Relaxed structures: Fm-3m Mg2Ge(110) on F-43m YPtSb(110)

1 cell of Mg2Ge(110) on 1 of YPtSb(110), with [1-10] along [1-10]; the film is strained by +3.5% and +3.5% in the plane and −1.5% along its normal. The learned potential PET-MAD placed the film on the substrate, for up to three pairs of terminations. DFT then relaxed up to 6 Å on each side of the interface, with the rest of the substrate held and the rest of the film rigid, and the same atoms of each slab alone.

The interface (10 Ge, 20 Mg, 10 Pt, 10 Sb and 10 Y atoms), relaxed in r2SCAN+rVV10:
60
Lattice="4.6425 0 0 0 6.5655 0 0 0 57.6" pbc="T T F"
Sb 2.32 6.561 7.229
Y 2.323 3.272 7.33
Pt 0.002 4.957 7.524
Pt 2.319 1.679 9.633
Y 0 0.022 9.653
Sb 4.642 3.266 9.659
Sb 2.321 0 11.971
Y 2.321 3.283 11.971
Pt 0 4.924 11.971
Y 0 0 14.292
Pt 2.321 1.641 14.292
Sb 0 3.283 14.292
Sb 2.321 0 16.614
Y 2.321 3.283 16.614
Pt 0 4.924 16.614
Y 0 0 18.935
Pt 2.321 1.641 18.935
Sb 0 3.283 18.935
Sb 2.321 0 21.256
Y 2.321 3.283 21.256
Pt 0 4.924 21.256
Y 0 0 23.577
Pt 2.321 1.641 23.577
Sb 0 3.283 23.577
Sb 2.319 0.029 25.901
Y 2.32 3.307 25.894
Pt 4.641 4.923 25.896
Y 4.639 0.019 28.198
Sb 4.639 3.239 28.166
Pt 2.318 1.612 28.281
Mg 2.315 3.122 30.453
Mg 2.316 6.546 30.484
Ge 4.637 4.801 30.555
Mg 4.635 3.17 32.725
Ge 2.314 1.541 32.786
Mg 4.635 6.542 32.796
Mg 2.313 3.196 34.974
Ge 4.634 4.834 34.954
Mg 2.313 6.47 34.982
Ge 2.313 1.557 37.198
Mg 4.633 3.19 37.198
Mg 4.635 6.49 37.198
Mg 2.314 3.207 39.407
Ge 4.634 4.84 39.406
Mg 2.312 6.473 39.406
Ge 2.313 1.557 41.614
Mg 4.633 3.19 41.614
Mg 4.635 6.49 41.615
Mg 2.314 3.207 43.823
Ge 4.634 4.84 43.822
Mg 2.312 6.473 43.822
Ge 2.313 1.557 46.03
Mg 4.633 3.19 46.03
Mg 4.635 6.49 46.031
Mg 2.314 3.189 48.255
Ge 4.634 4.84 48.305
Mg 2.313 6.492 48.254
Mg 4.635 0.094 50.347
Mg 4.635 3.017 50.345
Ge 2.314 1.559 50.442

The strained slab of Fm-3m Mg2Ge(110) alone (10 Ge and 20 Mg atoms), relaxed in r2SCAN+rVV10:
30
Lattice="4.6425 0 0 0 6.5655 0 0 0 33.6" pbc="T T F"
Ge 4.625 4.901 6.822
Mg 2.304 3.433 6.954
Mg 2.304 6.368 6.955
Ge 2.304 1.618 8.997
Mg 4.625 3.277 9.046
Mg 4.625 6.525 9.046
Mg 2.303 3.283 11.259
Ge 4.624 4.901 11.296
Mg 2.303 6.519 11.26
Ge 2.302 1.618 13.477
Mg 4.622 3.251 13.477
Mg 4.625 6.551 13.477
Mg 2.303 3.268 15.685
Ge 4.623 4.901 15.685
Mg 2.301 6.534 15.685
Ge 2.302 1.618 17.893
Mg 4.622 3.251 17.893
Mg 4.625 6.551 17.893
Mg 2.303 3.268 20.101
Ge 4.623 4.901 20.101
Mg 2.301 6.534 20.101
Ge 2.302 1.618 22.309
Mg 4.622 3.251 22.309
Mg 4.625 6.551 22.309
Mg 2.303 3.25 24.534
Mg 2.303 6.553 24.532
Ge 4.623 4.901 24.583
Mg 4.625 0.155 26.626
Mg 4.624 3.077 26.623
Ge 2.304 1.62 26.721
